Relaxed structures from a DFT study of the Σ3 (110)/(114)[1-10] asymmetric tilt grain boundary in rock-salt HfN

They can include metastable forms and reference structures, such as a clean host or a free molecule. Learned potentials proposed many of the starting structures, and made any amorphous part.

One form of the boundary (53 Hf and 53 N atoms), relaxed in r2SCAN:
106
Lattice="3.1999 0 0 0 13.576 0.0001 1.5999 -3.8347 29.3066" pbc="T T T"
Hf 0.8 1.136 0.773
N 0.8 3.389 0.783
Hf 0.8 5.642 0.78
N 0.8 7.91 0.801
Hf 0.8 10.191 0.824
N 0.8 12.459 0.821
N 2.4 1.124 2.383
Hf 2.4 3.381 2.375
N 2.4 5.658 2.397
Hf 2.4 7.939 2.38
N 2.4 10.202 2.426
Hf 2.4 12.449 2.423
Hf 0.8 1.17 4.032
N 0.8 3.371 3.973
Hf 0.8 5.609 3.993
N 0.8 7.901 3.993
Hf 0.8 10.199 4.026
N 0.8 12.47 4.088
N 2.4 1.131 5.464
N 2.4 5.677 5.539
Hf 2.4 3.369 5.649
Hf 2.4 7.89 5.586
N 2.4 10.196 5.603
Hf 2.4 12.627 5.742
N 0.8 7.851 7.085
Hf 0.8 5.58 7.197
Hf 0.8 10.149 7.164
N 0.8 12.293 7.152
N 2.4 4.027 7.797
Hf 0.8 2.492 8.284
Hf 2.4 7.864 8.716
N 2.4 1.051 8.84
Hf 0.8 -0.543 9.131
N 0.8 6.305 9.371
Hf 2.4 4.807 9.844
N 2.4 11.729 9.93
N 0.8 3.3 10.325
Hf 0.8 10.149 10.33
N 2.4 8.626 10.899
Hf 2.4 1.819 10.982
N 0.8 0.318 11.435
Hf 0.8 7.143 11.402
Hf 2.4 -1.156 12.006
N 2.4 5.632 11.983
Hf 0.8 4.082 12.519
N 0.8 10.91 12.478
Hf 2.4 9.408 13.027
N 2.4 2.591 13.09
N 0.8 7.882 13.544
Hf 0.8 1.108 13.61
Hf 2.4 6.375 14.127
N 2.4 -0.395 14.154
Hf 0.8 -1.917 14.653
N 0.8 4.871 14.653
Hf 2.4 3.366 15.18
N 2.4 10.136 15.153
Hf 4 8.633 15.696
N 4 1.859 15.763
N 2.4 7.15 16.216
Hf 2.4 0.333 16.28
N 4 -1.169 16.829
Hf 4 5.659 16.787
N 2.4 4.11 17.324
Hf 2.4 10.898 17.301
Hf 4 2.598 17.904
N 4 9.424 17.872
Hf 2.4 7.922 18.325
N 2.4 1.115 18.407
Hf 4 -0.407 18.976
N 4 6.441 18.982
N 2.4 -1.988 19.376
Hf 2.4 4.934 19.463
N 4 3.436 19.935
Hf 4 10.284 20.176
N 2.4 8.69 20.467
Hf 2.4 1.878 20.591
Hf 4 7.249 21.022
N 2.4 5.714 21.51
Hf 4 -0.408 22.143
Hf 4 4.162 22.11
N 4 -2.552 22.155
N 4 1.89 22.221
Hf 2.4 -2.885 23.565
N 2.4 -0.455 23.704
Hf 2.4 1.851 23.721
Hf 2.4 6.373 23.658
N 2.4 4.064 23.767
N 2.4 8.611 23.842
N 4 -2.729 25.219
Hf 4 -0.458 25.281
N 4 1.84 25.314
Hf 4 4.132 25.314
N 4 6.37 25.333
Hf 4 8.571 25.274
Hf 2.4 -2.708 26.883
N 2.4 -0.461 26.881
Hf 2.4 1.802 26.927
N 2.4 4.083 26.91
Hf 2.4 6.36 26.931
N 2.4 8.617 26.924
N 4 -2.717 28.485
Hf 4 -0.45 28.482
N 4 1.831 28.505
Hf 4 4.099 28.527
N 4 6.353 28.523
Hf 4 8.605 28.534

One form of the boundary (53 Hf and 53 N atoms), relaxed in r2SCAN:
106
Lattice="3.1999 0 0 0 13.576 0.0035 1.5999 -3.8861 29.3972" pbc="T T T"
N 0 0 0
Hf 3.2 2.285 0.027
N 0 4.543 0
Hf 0 6.788 0
N 0 9.041 0.001
Hf 1.6 0.013 1.596
N 1.6 2.266 1.613
Hf 1.6 4.517 1.606
N 1.6 6.784 1.586
Hf 1.6 9.05 1.589
N 1.6 11.316 1.616
N 3.2 -0.023 3.212
Hf 3.2 2.273 3.178
N 3.2 4.554 3.228
Hf 3.2 6.838 3.232
N 3.2 9.032 3.193
Hf 3.2 11.26 3.223
N 1.6 6.77 4.643
Hf 1.6 -0.033 4.791
N 1.6 2.275 4.803
Hf 1.6 4.672 4.849
N 1.6 11.331 4.772
Hf 1.6 9.023 4.891
N 3.2 -0.009 6.335
Hf 3.2 2.247 6.42
N 3.2 4.469 6.376
Hf 3.2 11.247 6.443
N 1.6 9.65 7.028
Hf 3.2 8.071 7.534
N 1.6 2.246 7.9
Hf 1.6 4.666 7.912
Hf 1.6 -0.072 7.991
N 1.6 6.761 8.102
N 3.2 11.944 8.617
Hf 1.6 10.427 9.065
Hf 3.2 2.23 9.511
N 3.2 8.92 9.582
N 1.6 0.654 10.177
Hf 1.6 7.381 10.206
Hf 3.2 -0.835 10.675
N 3.2 6.017 10.819
Hf 1.6 4.488 11.196
N 1.6 11.248 11.213
N 3.2 2.96 11.735
Hf 3.2 9.729 11.788
Hf 1.6 1.48 12.224
N 1.6 8.225 12.318
N 3.2 -0.046 12.793
Hf 3.2 6.746 12.897
Hf 1.6 -1.582 13.378
N 1.6 5.224 13.35
Hf 3.2 3.723 13.882
N 3.2 10.491 13.899
N 1.6 2.188 14.35
Hf 1.6 9.004 14.452
Hf 3.2 0.693 14.946
N 3.2 7.509 15.048
N 1.6 -0.793 15.499
Hf 1.6 5.975 15.516
N 3.2 4.473 16.048
Hf 3.2 11.279 16.02
Hf 1.6 2.951 16.501
N 1.6 9.744 16.605
N 3.2 1.473 17.08
Hf 3.2 8.218 17.175
Hf 1.6 -0.032 17.61
N 1.6 6.737 17.663
N 3.2 -1.551 18.186
Hf 3.2 5.21 18.202
N 1.6 3.68 18.579
Hf 1.6 10.533 18.723
Hf 3.2 2.317 19.193
N 3.2 9.044 19.221
N 1.6 0.777 19.817
Hf 1.6 7.467 19.887
Hf 3.2 -0.73 20.333
N 1.6 -2.246 20.781
N 3.2 2.937 21.296
Hf 3.2 9.77 21.407
Hf 3.2 5.031 21.486
N 3.2 7.451 21.498
Hf 1.6 1.626 21.865
N 3.2 0.048 22.37
Hf 1.6 -1.55 22.955
N 1.6 5.229 23.023
Hf 1.6 7.45 22.978
N 1.6 9.706 23.063
Hf 3.2 0.675 24.507
Hf 3.2 5.025 24.55
N 3.2 -1.634 24.626
N 3.2 7.422 24.595
Hf 3.2 9.73 24.607
N 3.2 2.928 24.755
Hf 1.6 -1.563 26.175
N 1.6 0.666 26.205
Hf 1.6 2.859 26.166
N 1.6 5.143 26.17
Hf 1.6 7.424 26.22
N 1.6 9.721 26.186
N 3.2 -1.618 27.782
Hf 3.2 0.647 27.809
N 3.2 2.914 27.812
Hf 3.2 5.181 27.792
N 3.2 7.431 27.785
Hf 3.2 9.684 27.802
Hf 1.6 7.412 29.371

One form of the boundary (102 Hf and 102 N atoms), relaxed in r2SCAN:
204
Lattice="6.3998 0 0.0005 3.1999 13.576 -0.0001 1.597 3.5369 28.2089" pbc="T T T"
N 2.377 1.113 0.821
N 5.62 1.115 0.81
Hf 2.4 3.378 0.766
Hf 5.6 3.38 0.777
N 2.397 5.668 0.812
N 5.602 5.668 0.805
Hf 2.396 7.956 0.799
Hf 5.604 7.952 0.803
N 5.586 10.201 0.799
N 8.812 10.202 0.801
Hf 5.609 12.436 0.829
Hf 8.791 12.438 0.808
Hf 3.998 1.18 2.387
N 3.998 3.369 2.363
N 7.2 3.375 2.372
Hf 4 5.602 2.396
Hf 7.199 5.603 2.403
N 3.999 7.898 2.401
N 7.2 7.894 2.404
Hf 4.004 10.202 2.395
Hf 7.196 10.196 2.372
N 3.995 12.472 2.417
N 7.204 12.477 2.441
Hf 0.799 1.158 2.528
N 2.404 5.699 3.927
N 5.595 5.699 3.927
N 2.455 1.134 3.98
N 5.542 1.134 3.976
Hf 2.395 7.887 3.978
Hf 5.603 7.887 3.977
N 5.6 10.187 4.006
N 8.8 10.187 4.002
Hf 5.586 12.535 4.035
Hf 8.812 12.536 4.039
Hf 2.399 3.4 4.062
Hf 5.599 3.399 4.064
N 3.999 7.892 5.509
N 7.199 7.949 5.526
Hf 3.999 5.558 5.606
Hf 7.199 5.622 5.579
Hf 4 10.111 5.611
Hf 7.2 10.192 5.592
N 3.999 12.324 5.61
N 7.2 12.526 5.613
Hf 4 1.155 5.734
N 2.36 4.056 6.151
N 5.639 4.059 6.152
Hf 0.799 2.419 6.621
N 5.592 10.14 7.1
N 8.807 10.141 7.099
N 2.398 1.058 7.174
N 5.599 1.057 7.174
Hf 2.4 7.823 7.169
Hf 5.599 7.824 7.168
Hf 5.514 12.49 7.177
Hf 8.885 12.49 7.182
N 4 6.248 7.775
N 7.199 6.237 7.774
Hf 2.414 4.696 8.163
Hf 5.585 4.695 8.163
N 7.199 3.218 8.671
Hf 4 10.054 8.744
Hf 7.2 10.052 8.712
N 4.001 12.328 8.713
N 3.999 3.274 8.877
Hf 2.483 1.733 9.208
Hf 5.516 1.733 9.208
N 2.41 8.498 9.361
N 5.589 8.497 9.361
Hf 3.999 7.011 9.84
Hf 7.2 7.024 9.831
N 7.199 13.868 9.882
Hf 5.569 12.326 10.307
Hf 8.831 12.326 10.308
N 2.398 5.516 10.366
N 5.601 5.516 10.366
Hf 7.199 3.988 10.898
N 7.2 10.835 10.9
Hf 3.999 4.017 10.959
N 4 10.743 10.952
N 2.413 2.52 11.427
N 5.586 2.52 11.427
Hf 5.603 9.313 11.426
Hf 8.796 9.313 11.426
Hf 4 14.584 11.923
N 3.999 7.793 11.962
N 7.2 7.797 11.95
Hf 7.2 14.586 11.96
Hf 2.386 6.287 12.534
Hf 5.613 6.287 12.535
N 5.627 13.075 12.497
N 8.772 13.075 12.497
N 7.199 4.773 13.036
Hf 4 11.601 13.003
Hf 7.199 11.574 13.022
N 4 4.78 13.074
N 5.601 10.07 13.546
N 8.798 10.07 13.546
Hf 2.382 3.261 13.575
Hf 5.617 3.261 13.575
N 0.8 1.768 14.104
N 4 1.768 14.104
Hf 7.199 8.54 14.104
Hf 4 8.572 14.105
Hf 5.582 13.851 14.634
Hf 8.817 13.851 14.634
N 2.401 7.042 14.663
N 5.598 7.042 14.663
N 7.199 12.332 15.135
Hf 4 5.538 15.187
Hf 7.199 5.511 15.206
N 4 12.339 15.173
N 2.427 4.037 15.712
N 5.572 4.037 15.712
Hf 5.586 10.826 15.674
Hf 8.813 10.826 15.675
Hf 3.999 2.526 16.249
N 7.2 9.319 16.247
Hf 7.199 2.529 16.286
N 3.999 9.315 16.258
Hf 2.403 7.799 16.783
Hf 5.596 7.799 16.783
N 5.613 14.592 16.782
N 8.786 14.592 16.782
Hf 7.2 13.096 17.249
N 3.999 6.278 17.309
N 7.2 6.369 17.257
Hf 4 13.124 17.311
N 5.598 11.596 17.843
N 8.801 11.596 17.843
Hf 2.368 4.787 17.901
Hf 5.63 4.786 17.902
N 4 3.244 18.327
Hf 4 10.089 18.378
Hf 7.2 10.101 18.369
N 5.61 8.615 18.848
N 8.789 8.614 18.848
Hf 5.683 15.379 19.001
Hf 8.716 15.379 19.001
N 7.2 13.838 19.332
N 7.198 4.784 19.496
Hf 4 7.06 19.496
Hf 7.199 7.058 19.465
N 4 13.894 19.538
Hf 5.614 12.417 20.045
Hf 8.785 12.416 20.046
N 4 10.875 20.435
N 7.199 10.864 20.434
Hf 2.314 4.622 21.027
Hf 5.685 4.622 21.032
Hf 5.6 9.288 21.041
Hf 8.799 9.29 21.04
N 5.6 16.055 21.035
N 8.801 16.055 21.035
N 2.392 6.971 21.11
N 5.607 6.972 21.109
Hf 10.4 14.693 21.588
N 5.56 13.053 22.057
N 8.839 13.056 22.058
Hf 7.199 15.957 22.475
N 3.999 4.586 22.596
N 7.2 4.788 22.599
Hf 3.999 6.92 22.617
Hf 7.199 7.001 22.598
Hf 4 11.49 22.63
Hf 7.2 11.555 22.603
N 4 9.163 22.683
N 7.2 9.22 22.7
Hf 5.6 13.713 24.145
Hf 8.801 13.712 24.147
Hf 2.387 4.577 24.17
Hf 5.613 4.577 24.174
N 2.399 6.925 24.207
N 5.599 6.925 24.203
Hf 5.596 9.226 24.232
Hf 8.804 9.225 24.231
N 5.657 15.979 24.233
N 8.744 15.978 24.229
N 5.604 11.413 24.282
N 8.795 11.413 24.282
Hf 10.4 15.954 25.681
N 3.995 4.635 25.768
N 7.204 4.641 25.792
Hf 4.003 6.916 25.837
Hf 7.195 6.91 25.814
N 3.999 9.218 25.805
N 7.2 9.214 25.808
Hf 4 11.509 25.805
Hf 7.199 11.51 25.813
N 3.999 13.737 25.837
N 7.201 13.743 25.846
Hf 7.201 15.932 25.822
Hf 2.408 4.674 27.4
Hf 5.59 4.676 27.38
N 2.387 6.91 27.408
N 5.613 6.911 27.409
Hf 5.595 9.16 27.406
Hf 8.803 9.156 27.41
N 5.597 11.444 27.404
N 8.802 11.444 27.397
Hf 5.599 13.732 27.432
Hf 8.799 13.734 27.443
N 5.579 15.997 27.399
N 8.822 15.999 27.388

One form of the boundary (51 Hf and 51 N atoms), relaxed in r2SCAN:
102
Lattice="3.1999 0 0 0 13.576 0.0008 1.5999 -1.0753 28.164" pbc="T T T"
N 1.6 0 0
N 1.6 4.546 0.021
Hf 1.6 6.788 0
Hf 1.6 2.28 0.051
Hf 3.2 0.02 1.586
N 3.2 2.269 1.643
Hf 3.2 4.515 1.635
N 3.2 6.78 1.59
Hf 3.2 9.048 1.568
N 3.2 11.319 1.579
N 1.6 9.025 3.149
N 1.6 -0.012 3.202
Hf 1.6 2.292 3.213
Hf 1.6 6.824 3.228
Hf 1.6 11.261 3.181
N 1.6 4.547 3.299
N 3.2 6.785 4.665
N 3.2 11.33 4.727
Hf 3.2 -0.051 4.786
N 3.2 2.267 4.821
Hf 3.2 9.034 4.809
Hf 3.2 4.707 4.963
N 1.6 -0.047 6.305
N 1.6 4.398 6.35
Hf 1.6 11.207 6.375
Hf 1.6 2.227 6.47
N 3.2 9.654 6.966
Hf 1.6 8.116 7.439
N 3.2 2.076 7.901
Hf 3.2 -0.171 7.954
N 3.2 6.697 7.973
Hf 1.6 5.189 8.297
N 1.6 11.864 8.557
Hf 3.2 10.393 9.032
Hf 1.6 2.087 9.502
N 1.6 8.869 9.5
Hf 3.2 7.358 10.121
N 3.2 0.532 10.151
N 1.6 5.899 10.592
Hf 1.6 12.653 10.633
Hf 3.2 4.369 11.054
N 3.2 11.155 11.155
N 1.6 2.855 11.68
Hf 1.6 9.635 11.708
Hf 3.2 1.375 12.188
N 3.2 8.127 12.253
N 1.6 -0.149 12.749
Hf 1.6 6.614 12.713
N 3.2 5.125 13.273
Hf 3.2 11.889 13.287
Hf 1.6 3.615 13.785
N 1.6 10.387 13.842
N 3.2 2.115 14.322
Hf 3.2 8.887 14.379
Hf 1.6 0.613 14.877
N 1.6 7.377 14.891
N 3.2 12.651 15.415
Hf 3.2 5.889 15.451
N 1.6 4.375 15.911
Hf 1.6 11.127 15.976
Hf 3.2 2.868 16.456
N 3.2 9.648 16.484
N 1.6 1.347 17.009
Hf 1.6 8.133 17.11
Hf 3.2 -0.15 17.531
N 3.2 6.604 17.572
Hf 1.6 5.145 18.043
N 1.6 11.97 18.013
N 3.2 3.633 18.664
Hf 3.2 10.415 18.663
Hf 1.6 2.11 19.132
N 3.2 0.638 19.607
Hf 3.2 7.313 19.868
N 1.6 5.806 20.191
Hf 1.6 12.673 20.21
N 1.6 10.426 20.263
Hf 3.2 4.386 20.725
N 1.6 2.848 21.198
Hf 3.2 10.275 21.694
Hf 3.2 1.295 21.789
N 3.2 8.104 21.814
N 3.2 12.549 21.859
Hf 1.6 7.795 23.201
N 1.6 10.235 23.343
N 1.6 1.172 23.437
Hf 1.6 3.468 23.355
Hf 1.6 12.553 23.378
N 1.6 5.717 23.499
Hf 3.2 5.678 24.936
N 3.2 7.955 24.865
Hf 3.2 1.242 24.983
N 3.2 3.477 25.015
Hf 3.2 10.21 24.951
N 3.2 12.514 24.962
Hf 1.6 7.987 26.529
N 1.6 10.233 26.521
N 1.6 1.184 26.585
Hf 1.6 3.454 26.596
N 1.6 5.722 26.574
Hf 1.6 12.482 26.578
N 3.2 7.956 28.143
Hf 3.2 10.223 28.113
